Relaxed point defects in Sc3Te3Sb (P-3)

Each is one defect in a periodic cell, named by the atoms that it adds and removes. Nearby atoms may have rearranged, and its site needn't be the most stable one. Unless it was free, the lattice is the bulk crystal's, which may come from another functional.

One interstitial H atom (HSb6Sc18Te18), relaxed in r2SCAN+rVV10 with the lattice free:
43
Lattice="3.5716 6.1657 -0.0015 3.5693 -6.1643 -0.0027 0.0159 -0.0024 -27.1187" pbc="T T T"
Sc 3.581 2.048 -27.019
Te 4.729 -4.104 -25.428
Te 1.24 -2.033 -25.426
Te 4.783 -0.052 -25.429
Sc 3.583 -2.063 -23.684
Te 2.392 0.004 -22.069
Te 5.958 2.038 -22.071
Te 2.405 4.1 -22.07
Sc 4.765 -4.106 -20.381
Sc 1.215 -2.063 -20.381
Sc 4.766 -0.019 -20.38
Sb 3.583 2.048 -18.661
Sb 3.584 6.158 -18.676
Sb 3.581 -2.062 -18.644
Sc 2.381 -0.006 -16.935
Sc 5.966 2.038 -16.938
Sc 2.399 4.111 -16.937
Te 4.77 -0.009 -15.251
Te 1.2 2.05 -15.252
Te 4.769 4.103 -15.253
Sc 3.578 6.162 -13.592
Te 2.387 -4.11 -11.928
Te 2.386 -0.02 -11.93
Te 2.409 4.097 -11.901
Sc 4.757 -4.124 -10.269
Sc 4.761 -0.009 -10.271
Sc 1.196 -2.056 -10.201
Sb 3.567 -6.084 -8.479
Sb 3.571 -2.068 -8.49
Sb 3.573 1.967 -8.506
H 3.589 4.148 -8.482
Sc 2.381 4.088 -6.784
Sc 2.397 0.004 -6.722
Sc 5.94 2.051 -6.711
Te 4.746 -4.108 -5.053
Te 4.741 4.122 -5.077
Te 4.76 -0.03 -5.049
Sc 3.569 2.044 -3.441
Te 2.364 0.039 -1.702
Te 5.909 2.021 -1.707
Te 2.419 4.089 -1.704
Sc 3.567 -2.061 -0.109
Sc 7.136 -0.005 -0.008
